Relaxed structures: Hg0.375Zn0.625S0.625Se0.375/Hg0.3125Zn0.6875Se on ZnSe(110)

Each layer is strained to the substrate's lattice, and an alloy is one quasirandom cell.

Bulk Hg0.375Zn0.625S0.625Se0.375, strained in its (110) plane (6 Hg, 10 S, 6 Se and 10 Zn atoms), relaxed in r2SCAN+rVV10:
32
Lattice="7.9861 0 0 0 11.294 0 0 0 8.0315" pbc="T T T"
Hg 0.006 5.686 0.969
Hg 3.987 5.823 1.012
Se 2.145 9.728 0.994
S 5.834 9.711 0.992
Zn 4.068 11.21 0.975
S 2.033 4.157 1.116
S 5.951 4.167 1.111
Hg 7.928 11.156 1.124
Se 4.008 1.319 3.006
Zn 2.042 2.789 2.991
Zn 5.915 2.87 3.044
Se 7.977 7.342 3.009
Zn 5.887 8.586 3.042
Zn 2.109 8.533 3.121
Se 7.956 1.498 3.177
S 4.015 7.204 3.156
Se 2.152 4.286 4.926
S 5.816 4.293 4.9
Hg 7.926 5.676 5.043
Zn 4.058 5.801 5.003
S 2.015 9.886 5.018
S 5.972 9.867 5.009
Zn 7.975 11.115 4.974
Zn 4.007 11.181 5.032
Se 7.959 1.244 6.923
S 4.01 7.176 6.883
Zn 2.019 8.475 6.911
S 4.036 1.091 7.017
Hg 5.885 2.849 6.98
S 7.969 7.302 7.016
Zn 5.963 8.53 6.976
Hg 2.112 2.741 7.054

Bulk Hg0.3125Zn0.6875Se, strained in its (110) plane (5 Hg, 16 Se and 11 Zn atoms), relaxed in r2SCAN+rVV10:
32
Lattice="7.9861 0 0 0 11.294 0 0 0 8.4149" pbc="T T T"
Se 2.008 9.755 0.903
Se 5.969 4.204 1.045
Zn 7.945 5.651 1.046
Se 5.958 9.589 1.045
Hg 7.909 0.036 1.068
Hg 4.043 0.124 1.092
Zn 4.03 5.668 1.053
Se 2.009 4.338 1.184
Se 7.869 6.92 3.149
Se 0 1.607 3.158
Zn 2.027 2.934 3.179
Zn 5.965 2.948 3.18
Se 4.104 6.897 3.151
Zn 5.971 8.398 3.159
Hg 2 8.47 3.175
Se 3.998 1.494 3.317
Se 1.996 4.385 5.123
Hg 7.916 0.018 5.243
Se 5.872 9.676 5.245
Se 5.992 4.252 5.268
Zn 4.033 5.679 5.254
Zn 7.947 5.693 5.254
Zn 4.04 11.276 5.265
Se 2.098 9.84 5.406
Se 4.143 1.41 7.227
Hg 2.069 3.003 7.344
Zn 5.975 2.97 7.343
Zn 2.014 8.358 7.346
Zn 5.971 8.362 7.341
Se 7.888 1.545 7.36
Se 3.992 6.938 7.36
Se -0.001 6.971 7.354

A superlattice of the two layers (22 Hg, 20 S, 44 Se and 42 Zn atoms), relaxed in r2SCAN:
128
Lattice="7.9861 0 0 0 11.294 0 0 0 32.8928" pbc="T T T"
Hg 7.949 5.616 0.918
S 5.941 4.054 1.018
Se 2.135 9.747 0.982
S 5.852 9.712 0.953
Zn 4.076 11.209 0.98
Hg 4.009 5.735 1.093
Hg 7.928 11.189 1.085
S 2.02 4.14 1.161
Se 7.972 7.305 2.943
Se 4.008 1.274 3.029
Zn 2.037 2.737 2.996
Zn 5.92 2.817 2.999
Zn 5.899 8.572 3.011
Zn 2.093 8.517 3.1
Se 7.956 1.452 3.202
S 4.018 7.204 3.158
S 5.828 4.271 4.841
Se 2.165 4.258 4.915
Hg 7.945 5.658 5.004
Zn 4.069 5.775 4.995
S 2.012 9.835 5.021
S 5.976 9.812 5.011
Zn 7.972 11.065 4.996
Zn 4.011 11.124 5.052
Se 7.958 1.21 6.927
Hg 5.9 2.835 6.929
S 4.014 7.122 6.897
Zn 2.021 8.416 6.91
S 4.047 1.067 7.009
Hg 2.11 2.706 7.039
S 7.972 7.241 7.014
Zn 5.965 8.47 6.988
Hg 0.01 5.659 9.038
Se 2.152 9.688 9.015
S 5.844 9.671 9.025
Zn 4.077 11.17 8.987
S 2.033 4.115 9.135
S 5.957 4.121 9.114
Hg 3.992 5.78 9.083
Hg 7.939 11.12 9.159
Se 4.013 1.259 11.026
Zn 2.041 2.727 10.994
Zn 5.919 2.814 11.042
Se 7.977 7.314 11.076
Zn 5.895 8.567 11.09
Se 7.957 1.433 11.227
S 4.018 7.195 11.208
Zn 2.103 8.513 11.15
S 5.835 4.306 12.847
Se 2.16 4.283 12.877
Zn 4.062 5.779 13.048
Hg 7.949 5.665 13.141
S 2.021 9.81 13.088
S 5.978 9.797 13.098
Zn 0 11.058 13.052
Zn 4.008 11.129 13.072
S 4.033 1.219 14.918
Se 7.965 1.28 14.927
Hg 5.924 2.917 14.956
S 4.008 7.039 15.028
Zn 2.024 8.366 14.967
Zn 5.971 8.381 15.014
Hg 2.08 2.825 15.06
S 7.983 7.143 15.214
Zn 4.017 5.772 17.023
Se 2.033 9.732 16.976
Zn 7.967 5.77 17.115
Hg 4.038 0.132 17.2
Se 5.979 4.33 17.175
Se 2.011 4.383 17.182
Se 5.933 9.59 17.157
Hg 7.913 11.281 17.194
Se 0.001 1.668 19.187
Zn 2.028 3.011 19.207
Se 4.094 6.897 19.207
Zn 5.963 3.011 19.263
Se 7.881 6.954 19.263
Zn 5.959 8.398 19.263
Hg 2.018 8.499 19.272
Se 3.995 1.558 19.373
Se 1.994 4.397 21.197
Zn 4.031 0.041 21.327
Hg 7.905 0.088 21.279
Zn 4.026 5.696 21.318
Zn 7.95 5.704 21.339
Se 5.865 9.735 21.307
Se 5.989 4.276 21.367
Se 2.088 9.906 21.473
Se 4.141 1.428 23.319
Se 7.88 1.564 23.433
Hg 2.064 3.009 23.421
Zn 5.967 2.987 23.437
Se 3.986 6.988 23.403
Se 7.982 7.023 23.408
Zn 2.011 8.41 23.4
Zn 5.967 8.414 23.389
Se 2.002 9.767 25.403
Se 5.963 4.249 25.529
Zn 4.023 5.709 25.499
Zn 7.939 5.692 25.495
Se 5.943 9.612 25.524
Hg 7.901 0.042 25.553
Hg 4.025 0.144 25.612
Se 2.003 4.383 25.657
Se 7.985 1.668 27.605
Se 4.099 6.904 27.62
Se 7.859 6.927 27.608
Zn 5.965 8.409 27.631
Zn 2.022 2.997 27.667
Zn 5.963 2.999 27.671
Hg 1.994 8.474 27.684
Se 3.992 1.561 27.806
Zn 4.036 0.049 29.748
Hg 7.895 0.115 29.704
Se 1.984 4.382 29.666
Zn 4.036 5.665 29.703
Zn 7.92 5.695 29.698
Se 5.867 9.756 29.668
Se 5.982 4.222 29.816
Se 2.083 9.932 29.849
Se 4.001 7.062 31.71
Se 7.967 7.154 31.654
Se 4.157 1.278 31.843
Hg 2.116 2.917 31.84
Zn 2.025 8.47 31.796
Zn 5.949 8.527 31.817
Se 7.896 1.505 31.901
Zn 5.954 2.902 31.9
